Relaxed structures from a DFT study of Ge on P's site in GaP (F-43m)

They can include metastable forms and reference structures, such as a clean host or a free molecule. Learned potentials proposed many of the starting structures, and made any amorphous part.

A periodic cell (Ga128GeP127, charge -1), relaxed in DD-r2SCAN (10.7% exact exchange):
256
Lattice="-10.8878 10.8878 10.8878 10.8878 -10.8878 10.8878 10.8878 10.8878 -10.8878" pbc="T T T"
Ga 10.888 8.173 -8.166
P 6.803 6.804 -6.805
P 12.248 6.807 -6.806
P 9.524 9.526 -6.802
P 6.804 12.246 -6.802
Ga 5.443 5.445 -5.442
Ga 10.888 5.446 -5.444
Ga 8.166 8.166 -5.444
Ga 5.443 10.889 -5.444
Ga 10.894 10.878 -5.434
Ga 8.155 13.616 -5.434
P 12.248 4.083 -4.083
P 4.081 6.804 -4.082
P 9.527 6.804 -4.082
P 6.804 9.526 -4.082
P 12.249 9.516 -4.072
P 4.081 12.249 -4.082
P 9.524 12.246 -4.082
P 6.793 14.971 -4.072
Ga 10.886 2.723 -2.721
Ga 16.333 2.721 -2.722
Ga 2.721 5.444 -2.708
Ga 8.164 5.445 -2.722
Ga 13.611 5.443 -2.721
Ga 5.442 8.165 -2.721
Ga 10.889 8.16 -2.716
Ga 2.723 10.886 -2.722
Ga 8.166 10.889 -2.722
Ga 5.437 13.611 -2.716
Ga 2.72 16.333 -2.721
P 12.247 1.366 -1.356
P 17.693 1.362 -1.36
P 4.1 4.071 -1.378
P 9.524 4.083 -1.36
P 14.972 4.083 -1.36
P 6.803 6.804 -1.36
P 12.249 6.8 -1.356
P 4.081 9.526 -1.36
P 9.527 9.526 -1.36
P 1.36 12.247 -1.36
P 6.803 12.249 -1.36
P 4.078 14.972 -1.356
P 1.361 17.695 -1.36
Ga 0 0.014 0.001
Ga 10.886 0.001 0.001
Ga 16.333 0 -0.001
Ga 2.728 2.715 -0.007
Ga 8.158 2.723 0.001
Ga 13.611 2.724 0.002
Ga 5.43 5.444 0.001
Ga 10.885 5.442 0.002
Ga 2.721 8.152 0.001
Ga 8.164 8.166 -0.001
Ga 0 10.881 0.001
Ga 5.443 10.886 -0.001
Ga 2.719 13.608 0.002
Ga 0.001 16.334 0.002
P 4.1 1.344 1.35
P 1.36 -1.356 1.361
P 12.248 -1.361 1.361
P 20.397 1.344 1.373
P 9.524 1.362 1.361
P 14.972 1.362 1.362
Ge 1.36 4.083 1.361
P 6.799 4.083 1.361
P 12.248 4.083 1.361
P 4.1 6.822 1.373
P 9.524 6.804 1.361
P 1.36 9.522 1.361
P 6.815 9.538 1.361
P -1.361 12.247 1.361
P 4.081 12.247 1.361
P 1.36 14.971 1.361
P -1.361 17.695 1.361
Ga 5.443 -2.72 2.724
Ga 10.888 -2.723 2.724
Ga 2.721 0.014 2.722
Ga 8.164 0 2.724
Ga 13.611 0.001 2.721
Ga 19.043 -0.01 2.716
Ga -0.008 2.715 2.729
Ga 5.43 2.722 2.722
Ga 10.885 2.724 2.72
Ga 16.338 2.723 2.721
Ga -2.709 5.444 2.722
Ga 8.158 5.443 2.721
Ga 13.611 5.442 2.72
Ga 2.728 5.451 2.729
Ga 0 8.152 2.722
Ga 5.453 8.176 2.716
Ga 10.886 8.165 2.721
Ga -2.723 10.886 2.724
Ga 2.721 10.881 2.722
Ga 8.171 10.894 2.721
Ga 0.001 13.608 2.72
Ga 5.442 13.608 2.721
Ga -2.722 16.334 2.721
Ga 2.719 16.334 2.72
P 6.803 -4.084 4.082
P 12.248 -4.084 4.085
P 4.081 -1.36 4.082
P 9.527 -1.36 4.082
P 14.969 -1.362 4.083
P 1.349 1.344 4.1
P 6.803 1.362 4.082
P 12.249 1.366 4.079
P -1.379 4.071 4.101
P 4.1 4.094 4.101
P 9.524 4.083 4.082
P 14.972 4.083 4.082
P -4.083 6.804 4.082
P 1.372 6.822 4.101
P 6.805 6.807 4.086
P 12.247 6.8 4.079
P -1.36 9.526 4.082
P 4.085 9.528 4.086
P 9.527 9.528 4.083
P -4.083 12.249 4.082
P 1.361 12.247 4.082
P 6.805 12.25 4.083
P -1.357 14.972 4.079
P 4.078 14.97 4.079
Ga 2.723 -2.72 5.444
Ga 8.166 -2.723 5.444
Ga 13.611 -2.722 5.446
Ga 5.442 0.001 5.443
Ga 10.889 0.006 5.438
Ga 2.721 2.722 5.431
Ga 8.164 2.721 5.444
Ga 13.611 2.723 5.443
Ga -5.443 5.445 5.444
Ga 0 5.444 5.431
Ga 10.886 5.443 5.443
Ga -2.722 8.165 5.443
Ga 8.165 8.165 5.444
Ga 13.608 8.16 5.438
Ga -5.445 10.889 5.444
Ga -0.002 10.886 5.444
Ga 5.443 10.888 5.444
Ga -2.717 13.611 5.438
Ga 2.72 13.608 5.443
Ga 5.437 16.33 5.438
Ga 10.888 -5.445 5.451
Ga 5.453 5.438 5.454
Ga 2.715 8.176 5.454
P 12.248 -6.805 6.81
P 4.082 -4.083 6.804
P 9.524 -4.08 6.804
P 6.804 -1.36 6.805
P 12.249 -1.35 6.794
P 4.081 1.362 6.804
P 9.527 1.362 6.804
P 1.36 4.083 6.8
P 6.815 4.082 6.816
P 12.248 4.083 6.805
P -6.806 6.804 6.804
P -1.36 6.804 6.804
P 4.085 6.807 6.806
P 9.527 6.804 6.806
P -4.083 9.526 6.805
P 1.36 9.538 6.816
P 6.805 9.527 6.806
P 12.248 9.516 6.794
P -6.803 12.246 6.804
P -1.361 12.249 6.804
P 4.082 12.25 6.806
P -4.072 14.971 6.794
P 6.793 14.97 6.794
Ga 10.888 -8.166 8.18
Ga 8.155 -5.45 8.156
Ga 5.443 -2.723 8.167
Ga 10.894 -2.712 8.156
Ga 2.723 0 8.164
Ga 8.166 0 8.167
Ga 0 2.723 8.159
Ga 5.443 2.721 8.164
Ga 10.888 2.72 8.167
Ga -2.723 5.445 8.164
Ga 2.721 5.443 8.159
Ga 8.171 5.443 8.172
Ga -5.445 8.166 8.167
Ga -0.002 8.166 8.164
Ga 5.443 8.165 8.166
Ga 10.886 8.168 8.166
Ga -2.723 10.889 8.167
Ga 2.72 10.894 8.172
Ga 8.166 10.889 8.167
Ga -5.434 13.616 8.156
P 9.509 -6.793 9.51
P 6.804 -4.08 9.525
P 12.237 -4.066 9.51
P 4.081 -1.36 9.528
P 9.524 -1.36 9.525
P 1.36 1.362 9.525
P 6.803 1.362 9.528
P -1.361 4.083 9.525
P 4.081 4.083 9.525
P 9.531 4.082 9.532
P -4.083 6.804 9.528
P 1.361 6.804 9.525
P 6.805 6.804 9.528
P -6.803 9.526 9.525
P -1.361 9.526 9.528
P 4.082 9.528 9.528
P 9.527 9.528 9.528
P -4.083 12.246 9.525
Ga 8.179 -8.166 10.888
Ga 5.45 -5.445 10.889
Ga 10.88 -5.437 10.881
Ga 2.723 -2.723 10.889
Ga 8.155 -2.712 10.894
Ga 0.001 0.001 10.886
Ga 5.437 0.006 10.889
Ga -2.722 2.723 10.886
Ga 2.719 2.724 10.886
Ga 8.166 2.72 10.889
Ga -5.445 5.446 10.889
Ga 0.001 5.442 10.886
Ga 5.442 5.443 10.886
Ga -8.167 8.173 10.889
Ga -2.717 8.16 10.889
Ga 2.72 8.165 10.886
Ga 8.165 8.168 10.887
Ga -5.434 10.878 10.894
P 6.809 -6.805 12.249
P 4.084 -4.084 12.249
P 9.509 -4.066 12.238
P 1.36 -1.361 12.249
P 6.793 -1.35 12.25
P -1.357 1.366 12.248
P 4.078 1.366 12.25
P -4.084 4.083 12.249
P 1.36 4.083 12.249
P 6.804 4.083 12.249
P -6.806 6.807 12.249
P 4.078 6.8 12.248
P -4.072 9.516 12.25
P 6.793 9.516 12.249
P -1.357 6.8 12.25
Ga 5.445 -2.722 13.611
Ga 2.72 0.001 13.612
Ga 0.001 2.724 13.612
Ga 5.442 2.723 13.612
Ga -2.722 5.443 13.612
Ga 2.719 5.442 13.612
Ga 5.437 8.16 13.609
P 4.082 -1.362 14.97
P 1.361 1.362 14.973
P -1.361 4.083 14.973
P 4.081 4.083 14.973
Ga -0.002 0 16.334
Ga -2.723 2.721 16.334
Ga 2.721 2.723 16.339
P -1.36 1.362 17.694
Ga 2.715 -0.01 19.044
P 1.372 1.344 20.398

A periodic cell (Ga128GeP127, net moment 1 μB), relaxed in r2SCAN:
256
Lattice="-10.9039 10.9039 10.9039 10.9039 -10.9039 10.9039 10.9039 10.9039 -10.9039" pbc="T T T"
Ga 10.902 8.181 -8.177
P 12.266 6.816 -6.815
P 9.536 9.538 -6.813
P 6.809 12.262 -6.81
Ga 5.453 5.451 -5.453
Ga 10.904 5.453 -5.452
Ga 16.352 5.453 -5.454
Ga 8.175 8.176 -5.45
Ga 10.9 10.899 -5.447
Ga 8.156 13.63 -5.433
Ga 5.448 16.355 -5.449
P 12.265 4.089 -4.088
P 4.09 6.815 -4.091
P 9.541 6.814 -4.088
P 6.813 9.54 -4.088
P 12.266 9.536 -4.084
P 4.086 12.267 -4.087
P 9.536 12.265 -4.086
P 6.8 14.994 -4.074
Ga 10.902 2.727 -2.725
Ga 16.353 2.724 -2.724
Ga 2.735 5.444 -2.727
Ga 8.177 5.452 -2.726
Ga 13.627 5.451 -2.725
Ga 5.452 8.177 -2.725
Ga 10.901 8.175 -2.723
Ga 2.726 10.906 -2.724
Ga 8.176 10.903 -2.723
Ga 5.443 13.63 -2.717
Ga 2.724 16.357 -2.724
P 12.264 1.368 -1.357
P 4.117 4.079 -1.389
P 9.539 4.089 -1.362
P 14.991 4.089 -1.362
P 1.373 6.82 -1.367
P 6.815 6.815 -1.362
P 12.266 6.813 -1.361
P 4.09 9.544 -1.363
P 9.541 9.541 -1.362
P 1.362 12.267 -1.362
P 6.813 12.268 -1.362
P 4.083 14.994 -1.357
P 1.362 17.72 -1.362
Ga 2.732 2.719 -0.051
Ga 10.902 0 0.001
Ga 16.352 -0.003 0.001
Ga 8.174 2.726 0
Ga 13.628 2.727 0.003
Ga 19.077 2.716 0.008
Ga 16.353 5.449 0.004
Ga 5.446 5.453 0
Ga 10.9 5.451 0.002
Ga 2.735 8.181 0.008
Ga 8.177 8.179 0
Ga 13.627 8.177 0.001
Ga 0.002 10.905 0.004
Ga 5.454 10.906 0.001
Ga 2.724 13.63 0.003
Ga 0 16.358 0.002
P 4.096 1.356 1.35
P 1.361 -1.362 1.362
P 12.265 -1.363 1.363
P 20.416 1.334 1.372
P 9.539 1.363 1.364
P 14.991 1.363 1.364
Ge 1.387 4.064 1.387
P 6.813 4.09 1.362
P 12.265 4.088 1.364
P 17.717 4.087 1.366
P -1.372 6.822 1.376
P 4.117 6.842 1.373
P 9.539 6.814 1.364
P 14.991 6.814 1.363
P 1.364 9.541 1.366
P 6.828 9.555 1.362
P -1.364 12.267 1.363
P 4.088 12.267 1.364
P 1.363 14.994 1.364
P -1.364 17.72 1.364
Ga 5.449 -2.723 2.725
Ga 10.903 -2.727 2.725
Ga 2.718 0.014 2.719
Ga 8.174 0.002 2.725
Ga 13.628 -0.001 2.726
Ga 19.06 -0.019 2.726
Ga -0.056 2.72 2.731
Ga 5.437 2.733 2.719
Ga 10.9 2.726 2.727
Ga 16.354 2.723 2.73
Ga -2.731 5.445 2.737
Ga 13.628 5.449 2.725
Ga 2.732 5.506 2.732
Ga 8.174 5.452 2.726
Ga 0.006 8.181 2.737
Ga 5.47 8.198 2.726
Ga 10.902 8.177 2.725
Ga -2.726 10.906 2.728
Ga 2.728 10.904 2.73
Ga 8.186 10.912 2.726
Ga 0.002 13.63 2.725
Ga 5.452 13.63 2.726
Ga -2.726 16.357 2.725
Ga 2.725 16.358 2.726
P 6.814 -4.089 4.09
P 12.265 -4.09 4.089
P 17.717 -4.09 4.088
P 4.084 -1.358 4.086
P 9.54 -1.363 4.09
P 14.99 -1.365 4.089
P 1.349 1.358 4.094
P 6.809 1.366 4.086
P 12.266 1.363 4.089
P -1.391 4.08 4.118
P 4.094 4.102 4.095
P 9.539 4.089 4.089
P 14.991 4.088 4.09
P -4.094 6.816 4.092
P 1.371 6.842 4.118
P 6.817 6.819 4.092
P 12.264 6.81 4.084
P -1.365 9.544 4.092
P 4.092 9.545 4.094
P 9.541 9.541 4.088
P -4.089 12.268 4.088
P 1.362 12.267 4.09
P 6.815 12.269 4.089
P -1.359 14.994 4.084
P 4.087 14.992 4.089
Ga 5.447 0.004 5.448
Ga 2.718 2.734 5.438
Ga -0.002 5.453 5.446
Ga 13.628 8.169 5.445
Ga -5.451 10.902 5.449
Ga -2.718 13.63 5.444
Ga 2.724 -2.723 5.45
Ga 8.176 -2.725 5.451
Ga 13.63 -2.728 5.451
Ga 10.901 0.002 5.45
Ga 16.351 -0.002 5.454
Ga 8.174 2.727 5.45
Ga 13.628 2.726 5.453
Ga 5.456 5.455 5.457
Ga 10.902 5.451 5.452
Ga -2.727 8.177 5.454
Ga 2.724 8.198 5.471
Ga 8.179 8.179 5.454
Ga 0 10.906 5.455
Ga 5.453 10.907 5.454
Ga 10.904 10.901 5.451
Ga 2.724 13.63 5.453
P 12.268 -6.817 6.816
P 4.088 -4.089 6.815
P 9.543 -4.092 6.818
P 6.814 -1.363 6.815
P 12.269 -1.36 6.812
P 4.084 1.367 6.81
P 9.54 1.363 6.815
P 1.361 4.09 6.814
P 6.819 4.089 6.82
P 12.265 4.089 6.816
P -1.364 6.815 6.816
P 4.09 6.818 6.818
P 9.541 6.814 6.816
P 14.99 6.814 6.815
P -4.089 9.54 6.815
P 6.814 9.541 6.816
P 12.265 9.527 6.802
P 1.361 9.555 6.829
P -6.812 12.262 6.812
P -1.363 12.268 6.815
P 4.087 12.268 6.817
P 9.539 12.265 6.813
P -4.076 14.994 6.801
P 6.81 14.989 6.812
Ga 8.169 -5.452 8.171
Ga 5.449 -2.725 8.177
Ga 10.903 -2.719 8.171
Ga 2.724 0.002 8.175
Ga 8.176 0.002 8.178
Ga -0.002 2.726 8.175
Ga 5.449 2.727 8.175
Ga 10.903 2.727 8.179
Ga -2.728 5.452 8.179
Ga 2.725 5.452 8.175
Ga 8.18 5.453 8.181
Ga -5.452 8.176 8.177
Ga -0.002 8.178 8.178
Ga 5.452 8.179 8.18
Ga 10.902 8.178 8.178
Ga -2.725 10.903 8.177
Ga 2.724 10.912 8.187
Ga 8.177 10.903 8.179
Ga -5.434 13.63 8.159
P 9.534 -6.827 9.536
P 6.815 -4.092 9.544
P 4.088 -1.363 9.541
P 9.542 -1.365 9.545
P 1.362 1.363 9.54
P 6.813 1.363 9.541
P -1.363 4.089 9.54
P 4.088 4.089 9.54
P 9.542 4.089 9.543
P -4.089 6.814 9.542
P 1.362 6.814 9.54
P 6.814 6.814 9.542
P -6.813 9.537 9.538
P -1.363 9.54 9.542
P 4.086 9.541 9.542
P 9.54 9.54 9.542
P -4.087 12.264 9.538
P 6.811 12.264 9.541
Ga 10.902 -10.898 10.903
Ga 10.86 -5.411 10.867
Ga 8.168 -2.717 10.905
Ga 0 0.001 10.903
Ga 5.448 0.003 10.903
Ga -2.726 2.727 10.903
Ga 2.725 2.726 10.902
Ga 8.177 2.727 10.905
Ga -5.453 5.453 10.905
Ga 0 5.45 10.902
Ga 5.45 5.451 10.903
Ga -8.179 8.181 10.904
Ga -2.724 8.174 10.903
Ga 2.724 8.177 10.903
Ga 8.176 8.177 10.904
Ga -5.447 10.898 10.901
P 1.362 -1.363 12.267
P 6.809 -1.359 12.271
P -1.359 1.368 12.266
P 4.087 1.364 12.268
P -4.09 4.089 12.267
P 1.363 4.088 12.267
P 6.814 4.089 12.267
P -6.816 6.816 12.268
P -1.362 6.812 12.267
P 4.082 6.809 12.266
P -4.084 9.535 12.268
P 6.799 9.526 12.266
Ga 5.449 -2.727 13.632
Ga 2.724 -0.001 13.63
Ga 0.002 2.727 13.63
Ga 5.451 2.727 13.63
Ga 2.724 5.449 13.63
Ga -2.726 5.451 13.629
Ga 5.443 8.169 13.63
P 4.087 -1.364 14.992
P 1.362 1.363 14.993
P -1.363 4.089 14.993
P 4.088 4.088 14.993
Ga -2.725 2.725 16.355
Ga 2.728 2.723 16.356
Ga 0.002 5.448 16.356
Ga 2.724 -0.019 19.063
Ga 0.007 2.716 19.08
P 1.372 1.334 20.419

A periodic cell (Ga128GeP127, charge -1), relaxed in r2SCAN:
256
Lattice="-10.9039 10.9039 10.9039 10.9039 -10.9039 10.9039 10.9039 10.9039 -10.9039" pbc="T T T"
Ga 10.904 8.185 -8.178
P 6.813 6.814 -6.815
P 12.266 6.817 -6.816
P 9.538 9.54 -6.812
P 6.814 12.264 -6.812
Ga 5.451 5.453 -5.45
Ga 10.904 5.454 -5.453
Ga 8.178 8.178 -5.452
Ga 5.452 10.905 -5.452
Ga 10.91 10.894 -5.442
Ga 8.167 13.637 -5.442
P 12.266 4.089 -4.089
P 4.087 6.814 -4.087
P 9.541 6.814 -4.088
P 6.814 9.54 -4.088
P 12.267 9.53 -4.078
P 4.088 12.267 -4.088
P 9.538 12.264 -4.088
P 6.803 14.993 -4.077
Ga 10.901 2.727 -2.725
Ga 16.357 2.725 -2.726
Ga 2.725 5.452 -2.712
Ga 8.176 5.453 -2.726
Ga 13.631 5.451 -2.725
Ga 5.45 8.177 -2.725
Ga 10.905 8.172 -2.72
Ga 2.727 10.902 -2.726
Ga 8.178 10.905 -2.726
Ga 5.445 13.631 -2.72
Ga 2.724 16.358 -2.725
P 12.265 1.368 -1.358
P 17.719 1.364 -1.361
P 4.105 4.077 -1.38
P 9.538 4.089 -1.362
P 14.994 4.089 -1.362
P 6.813 6.814 -1.362
P 12.267 6.81 -1.358
P 4.087 9.54 -1.361
P 9.541 9.54 -1.362
P 1.362 12.265 -1.362
P 6.813 12.267 -1.362
P 4.084 14.994 -1.358
P 1.363 17.721 -1.362
Ga 0 0.013 0.001
Ga 10.901 0.001 0.001
Ga 16.357 0 -0.001
Ga 2.732 2.719 -0.007
Ga 8.17 2.727 0.001
Ga 13.631 2.728 0.002
Ga 5.438 5.452 0.001
Ga 10.901 5.45 0.002
Ga 2.725 8.164 0.001
Ga 8.176 8.178 -0.001
Ga 0 10.897 0.001
Ga 5.451 10.902 -0.001
Ga 2.723 13.628 0.002
Ga 0.001 16.358 0.002
P 1.362 -1.358 1.363
P 12.266 -1.363 1.363
P 4.105 1.346 1.351
P 20.427 1.346 1.375
P 9.538 1.364 1.363
P 14.994 1.364 1.363
Ge 1.362 4.089 1.363
P 6.809 4.089 1.363
P 12.266 4.089 1.363
P 4.105 6.832 1.375
P 9.538 6.814 1.363
P 1.362 9.536 1.363
P 6.826 9.552 1.363
P -1.363 12.265 1.363
P 4.087 12.265 1.363
P 1.362 14.993 1.363
P -1.363 17.721 1.363
Ga 5.451 -2.724 2.728
Ga 10.904 -2.727 2.728
Ga 2.725 0.013 2.726
Ga 8.176 0 2.728
Ga 13.631 0.001 2.725
Ga 19.071 -0.01 2.72
Ga -0.008 2.719 2.733
Ga 5.438 2.726 2.726
Ga 10.901 2.728 2.724
Ga 16.362 2.727 2.726
Ga -2.713 5.452 2.726
Ga 2.732 5.459 2.733
Ga 8.17 5.451 2.725
Ga 13.631 5.45 2.724
Ga 0 8.164 2.726
Ga 5.461 8.188 2.72
Ga 10.901 8.177 2.725
Ga -2.727 10.902 2.728
Ga 2.725 10.897 2.725
Ga 8.183 10.91 2.725
Ga 0.001 13.628 2.724
Ga 5.45 13.628 2.725
Ga -2.726 16.358 2.725
Ga 2.723 16.358 2.724
P 6.813 -4.09 4.089
P 12.266 -4.09 4.091
P 4.087 -1.362 4.088
P 9.541 -1.362 4.089
P 14.991 -1.364 4.089
P 1.351 1.346 4.106
P 6.813 1.364 4.088
P 12.267 1.368 4.084
P -1.381 4.077 4.106
P 4.105 4.101 4.106
P 9.538 4.089 4.088
P 14.994 4.089 4.088
P -4.088 6.814 4.088
P 1.374 6.832 4.106
P 6.815 6.817 4.092
P 12.265 6.81 4.084
P -1.362 9.54 4.088
P 4.091 9.541 4.092
P 9.541 9.542 4.089
P -4.089 12.267 4.088
P 1.363 12.265 4.088
P 6.815 12.268 4.089
P -1.359 14.994 4.084
P 4.084 14.992 4.084
Ga 10.905 0.006 5.446
Ga 2.725 2.726 5.439
Ga 0 5.452 5.439
Ga 13.628 8.172 5.446
Ga -2.721 13.631 5.446
Ga 5.445 16.354 5.446
Ga 10.904 -5.453 5.459
Ga 2.727 -2.724 5.452
Ga 8.178 -2.727 5.453
Ga 13.631 -2.726 5.454
Ga 5.45 0.001 5.451
Ga 8.176 2.725 5.452
Ga 13.631 2.727 5.451
Ga 5.461 5.445 5.462
Ga -5.451 5.453 5.452
Ga 10.901 5.451 5.451
Ga -2.726 8.177 5.451
Ga 2.719 8.188 5.462
Ga 8.177 8.177 5.451
Ga -5.453 10.905 5.452
Ga -0.002 10.902 5.452
Ga 5.451 10.904 5.451
Ga 2.724 13.628 5.451
P 12.266 -6.815 6.82
P 4.088 -4.09 6.814
P 9.538 -4.087 6.815
P 6.814 -1.362 6.815
P 12.267 -1.352 6.804
P 4.087 1.364 6.814
P 9.541 1.364 6.814
P 1.362 4.089 6.81
P 6.825 4.088 6.826
P 12.266 4.089 6.815
P -6.816 6.814 6.814
P -1.362 6.814 6.814
P 4.091 6.817 6.816
P 9.541 6.814 6.816
P -4.089 9.54 6.815
P 6.815 9.541 6.816
P 12.266 9.53 6.804
P 1.362 9.552 6.826
P -6.813 12.264 6.815
P -1.363 12.267 6.814
P 4.088 12.268 6.816
P -4.078 14.993 6.804
P 6.803 14.992 6.804
Ga 10.904 -8.178 8.192
Ga 8.167 -5.459 8.168
Ga 5.452 -2.727 8.179
Ga 10.91 -2.716 8.168
Ga 2.727 0 8.176
Ga 8.178 0 8.179
Ga 0 2.727 8.171
Ga 5.451 2.725 8.176
Ga 10.904 2.724 8.179
Ga -2.727 5.453 8.176
Ga 2.725 5.451 8.171
Ga 8.183 5.451 8.184
Ga -5.453 8.178 8.179
Ga -0.002 8.178 8.176
Ga 5.451 8.177 8.178
Ga 10.902 8.18 8.178
Ga -2.727 10.905 8.179
Ga 2.724 10.91 8.184
Ga 8.178 10.905 8.179
Ga -5.442 13.636 8.168
P 9.523 -6.803 9.524
P 6.814 -4.087 9.539
P 12.254 -4.072 9.524
P 4.088 -1.362 9.542
P 9.538 -1.362 9.539
P 1.362 1.364 9.539
P 6.813 1.364 9.542
P -1.363 4.089 9.539
P 4.087 4.089 9.539
P 9.545 4.088 9.546
P -4.089 6.814 9.542
P 1.363 6.814 9.539
P 6.815 6.814 9.542
P -6.813 9.54 9.539
P -1.363 9.54 9.542
P 4.088 9.542 9.542
P 9.541 9.542 9.542
P -4.089 12.264 9.539
Ga 8.191 -8.178 10.904
Ga 5.458 -5.453 10.905
Ga 10.896 -5.445 10.897
Ga 2.727 -2.727 10.905
Ga 8.167 -2.716 10.911
Ga 0.001 0.001 10.902
Ga 5.445 0.006 10.906
Ga -2.726 2.727 10.902
Ga 2.723 2.728 10.902
Ga 8.178 2.724 10.905
Ga -5.453 5.454 10.905
Ga 0.001 5.45 10.902
Ga 5.45 5.451 10.902
Ga -8.179 8.185 10.905
Ga -2.721 8.172 10.906
Ga 2.724 8.177 10.902
Ga 8.177 8.18 10.903
Ga -5.442 10.894 10.911
P 6.82 -6.815 12.267
P 4.09 -4.09 12.267
P 9.523 -4.072 12.255
P 1.362 -1.363 12.267
P 6.803 -1.352 12.268
P -1.359 1.368 12.266
P 4.084 1.368 12.268
P -4.09 4.089 12.267
P 1.362 4.089 12.267
P 6.814 4.089 12.267
P -6.816 6.817 12.267
P -1.359 6.81 12.268
P 4.084 6.81 12.266
P -4.078 9.53 12.268
P 6.803 9.53 12.267
Ga 5.453 -2.726 13.632
Ga 2.724 0.001 13.632
Ga 0.001 2.728 13.632
Ga 5.45 2.727 13.632
Ga -2.726 5.451 13.632
Ga 2.723 5.45 13.632
Ga 5.445 8.172 13.629
P 4.088 -1.364 14.992
P 1.363 1.364 14.995
P -1.363 4.089 14.995
P 4.087 4.089 14.995
Ga -0.002 0 16.358
Ga -2.727 2.725 16.358
Ga 2.725 2.727 16.363
P -1.362 1.364 17.72
Ga 2.719 -0.01 19.072
P 1.374 1.346 20.428
